Relaxed point defects in LiTl5Ag4S10 (I-4)

Each is one defect in a periodic cell, named by the atoms that it adds and removes. Nearby atoms may have rearranged, and its site needn't be the most stable one. Unless it was free, the lattice is the bulk crystal's, which may come from another functional.

One Ag vacancy (Ag15Li4S40Tl20), relaxed in r2SCAN+rVV10:
79
Lattice="0 0 11.5995 13.0969 0 0 0 13.0969 0" pbc="T T T"
Ag 7.794 2.578 0.042
Tl 1.408 9.172 0.003
Li 13.094 13.083 0.001
Tl 9.069 11.777 0.053
S 3.468 9.857 1.286
S 1.876 0.619 1.417
S 0.685 4.571 1.439
S 4.554 5.905 1.441
S 12.446 8.526 1.407
S 7.048 11.14 1.404
S 11.17 12.464 1.373
S 5.88 1.878 1.518
S 9.775 3.323 1.455
S 8.549 7.218 1.46
Ag 3.947 7.957 2.84
Ag 11.817 10.514 2.831
Tl 2.661 11.706 2.811
Tl 10.471 1.301 2.878
Ag 1.299 2.585 2.876
Tl 5.229 3.922 2.888
Tl 0 6.559 2.902
Tl 7.819 9.247 2.865
Li 6.547 13.034 2.853
Ag 9.115 5.263 2.951
S 8.427 0.638 4.267
S 2.01 7.248 4.331
S 9.858 9.871 4.316
S 0.687 11.069 4.329
S 4.647 12.434 4.269
S 12.434 1.986 4.371
S 3.235 3.243 4.366
S 7.159 4.645 4.412
S 11.116 5.879 4.374
S 5.921 8.428 4.384
Ag 3.948 1.241 5.748
Tl 7.832 2.6 5.794
Tl 2.659 5.263 5.82
Li 6.552 6.556 5.796
Tl 10.429 7.894 5.819
Tl 5.228 10.456 5.779
Ag 9.126 11.825 5.755
Tl 0.036 13.061 5.791
Ag 11.834 3.955 5.854
Ag 1.263 9.122 5.86
S 9.845 3.227 7.248
S 4.682 5.939 7.229
S 8.406 7.21 7.234
S 7.224 11.115 7.247
S 11.109 12.414 7.22
S 2.019 0.625 7.271
S 5.845 1.957 7.272
S 0.668 4.649 7.314
S 12.424 8.449 7.319
S 3.231 9.87 7.26
Ag 10.522 1.264 8.714
Tl 1.33 2.619 8.721
Ag 5.267 3.969 8.696
Tl 9.154 5.241 8.68
Li 13.088 6.548 8.687
Tl 3.984 7.894 8.732
Ag 7.703 9.117 8.759
Tl 11.784 10.473 8.761
Ag 2.702 11.824 8.826
Tl 6.477 13.055 8.759
S 8.525 0.684 10.138
S 11.194 5.901 10.077
S 1.892 7.194 10.052
S 9.743 9.803 10.144
S 12.468 1.884 10.192
S 3.33 3.274 10.176
S 7.207 4.586 10.197
S 0.649 11.202 10.201
S 5.781 8.706 10.307
S 4.659 12.25 10.315
Ag 2.61 5.293 11.54
Ag 10.488 7.836 11.548
Tl 3.917 1.211 11.586
Tl 11.776 3.919 11.582
Tl 6.54 6.654 11.572
